Relaxed point defects in Sc2ZrN3 (Immm)

Each is one defect in a periodic cell, named by the atoms that it adds and removes. Nearby atoms may have rearranged, and its site needn't be the most stable one. Unless it was free, the lattice is the bulk crystal's, which may come from another functional.

One interstitial S atom (N36SSc24Zr12), relaxed in r2SCAN with the lattice free:
73
Lattice="0 9.1056 -0.0159 0 -4.5359 -9.6652 -9.6995 4.5528 -0.008" pbc="T T T"
N -3.25 -2.263 -9.654
Zr -6.448 0.055 -9.67
N -6.447 2.29 -9.662
N -3.268 2.313 -9.676
Zr -6.456 4.563 -9.652
Zr -3.249 4.608 -9.678
N -6.429 6.866 -9.684
Zr -3.241 0.01 -9.644
N -9.698 2.337 -9.629
Zr -9.698 4.665 -9.55
N -1.834 -0.146 -8.066
N -8.054 0.043 -8.069
Sc -1.793 2.34 -8.104
N -7.863 4.406 -8.074
N -4.824 4.573 -8.057
N -1.643 4.596 -8.077
Sc -7.904 6.893 -8.112
Sc -1.643 -2.257 -8.032
N -4.873 0.021 -8.049
Sc -8.054 2.295 -8.04
Sc -4.865 2.292 -8.02
Sc -4.832 6.844 -8.028
N -9.698 5.913 -7.791
Sc -6.45 0.028 -6.424
Sc -3.249 0.007 -6.439
N -9.698 2.296 -6.402
N -6.45 2.282 -6.4
N -3.277 2.299 -6.416
Sc -9.698 4.429 -6.364
Sc -6.448 4.56 -6.447
Sc -3.246 4.581 -6.432
N -3.247 6.834 -6.408
S -9.698 6.902 -6.425
N -6.42 6.852 -6.424
Sc -9.698 9.258 -6.407
N -1.632 0 -4.778
Zr -8.055 2.281 -4.785
Zr -4.847 2.298 -4.82
N -8.065 4.553 -4.786
N -4.844 4.576 -4.807
N -1.645 4.606 -4.784
Zr -1.642 6.834 -4.793
Zr -4.85 6.85 -4.828
N -4.853 9.129 -4.815
N -8.052 9.158 -4.792
Zr -1.684 2.317 -4.707
Zr -8.013 6.87 -4.715
N -6.458 2.299 -3.21
N -3.261 2.299 -3.17
Sc -9.698 4.59 -3.192
Sc -6.465 4.569 -3.196
Sc -3.236 4.577 -3.188
N -6.436 6.851 -3.178
N -3.239 6.851 -3.218
Sc -9.698 9.132 -3.164
Sc -6.461 9.13 -3.196
Sc -3.232 9.122 -3.204
N -9.698 11.4 -3.248
N -9.698 6.85 -3.143
N -1.622 0.045 -1.58
Sc -4.849 2.294 -1.616
Sc -1.601 2.313 -1.578
N -8.075 4.598 -1.588
N -4.859 4.568 -1.588
N -1.604 4.581 -1.553
Sc -4.848 6.847 -1.624
Sc -8.095 6.866 -1.586
Sc -1.61 6.856 -1.63
N -8.093 9.134 -1.561
N -4.838 9.121 -1.596
Sc -8.087 11.409 -1.638
N -9.698 11.542 -0.249
Zr -9.698 4.555 -0.008
